Relaxed crystal structures

Ba2OS (R-3m), relaxed in r2SCAN:
{"group": "R-3m", "cell": {"a": 4.205, "c": 20.853}, "sites": [["Ba", "6c", 0, 0, 0.2612], ["O", "3a", 0, 0, 0], ["S", "3b", 0, 0, 0.5]]}

Ba2OS (Pnma), relaxed in r2SCAN:
{"group": "Pnma", "cell": {"a": 7.356, "b": 4.306, "c": 13.945}, "sites": [["Ba", "4c", 0.8775, 0.25, 0.256], ["Ba", "4c", 0.2131, 0.75, 0.4772], ["O", "4c", 0.0833, 0.25, 0.3978], ["S", "4c", 0.6091, 0.75, 0.3586]]}

BaCdOS (Pnma), relaxed in r2SCAN:
{"group": "Pnma", "cell": {"a": 6.432, "b": 4.21, "c": 14.437}, "sites": [["Ba", "4c", 0.7492, 0.75, 0.4003], ["Cd", "4c", 0.1848, 0.25, 0.3217], ["O", "4c", 0.8405, 0.25, 0.3101], ["S", "4c", 0.2534, 0.75, 0.4208]]}

Ba3Cd2O3S2 (R3m), relaxed in r2SCAN:
{"group": "R3m", "cell": {"a": 4.16, "c": 47.066}, "sites": [["Ba", "3a", 0, 0, 0.4053], ["Ba", "3a", 0, 0, 0.8728], ["Ba", "3a", 0, 0, 0.6047], ["Cd", "3a", 0, 0, 0.0005], ["Cd", "3a", 0, 0, 0.1349], ["O", "3a", 0, 0, 0.0899], ["O", "3a", 0, 0, 0.2279], ["O", "3a", 0, 0, 0.9556], ["S", "3a", 0, 0, 0.6879], ["S", "3a", 0, 0, 0.4889]]}

Ra3Cd2O3S2 (R3m), relaxed in r2SCAN:
{"group": "R3m", "cell": {"a": 4.244, "c": 48.189}, "sites": [["Ra", "3a", 0, 0, 0.4027], ["Ra", "3a", 0, 0, 0.8693], ["Ra", "3a", 0, 0, 0.603], ["Cd", "3a", 0, 0, -0.0013], ["Cd", "3a", 0, 0, 0.1321], ["O", "3a", 0, 0, 0.0882], ["O", "3a", 0, 0, 0.2253], ["O", "3a", 0, 0, 0.9549], ["S", "3a", 0, 0, 0.6845], ["S", "3a", 0, 0, 0.4845]]}
